Relaxed structures: P-31m Ta2N(0001) on R3m MoS2(0001)

1 cell of Ta2N(0001) on 3 of MoS2(0001), with [2-1-10] along [10-10]; the film is strained by +4.2% and +4.2% in the plane and −4.1% along its normal. The learned potential PET-MAD placed the film on the substrate, for up to three pairs of terminations. DFT then relaxed up to 6 Å on each side of the interface, with the rest of the substrate held and the rest of the film rigid, and the same atoms of each slab alone.

The strained slab of P-31m Ta2N(0001) alone (9 N and 18 Ta atoms), relaxed in r2SCAN+rVV10:
27
Lattice="0 5.5037 0 -4.7663 -2.7519 0 0 0 25.6" pbc="T T F"
Ta -3.154 0.14 6.46
Ta -4.683 2.679 6.463
Ta -1.683 2.704 6.466
N -4.763 -0.904 7.56
Ta -3.175 -1.813 8.731
Ta -4.761 0.932 8.74
Ta -1.577 0.934 8.749
N -3.175 1.853 9.943
N -1.589 -0.908 9.952
Ta -4.765 -2.725 11.156
Ta -3.184 0.005 11.158
Ta -1.581 2.76 11.16
N -0.002 1.849 12.342
Ta -3.175 -1.82 13.512
Ta -1.597 0.932 13.51
Ta -0.001 3.692 13.511
N -1.59 -0.901 14.698
N -3.181 1.852 14.697
Ta -3.176 0.016 15.888
Ta -0.002 0.014 15.887
Ta -1.589 2.765 15.886
N -4.763 -0.898 17.071
Ta -1.652 0.901 18.209
Ta -3.11 3.65 18.212
Ta -0.002 3.767 18.207
N -1.59 -0.897 19.059
N -3.177 1.85 19.059
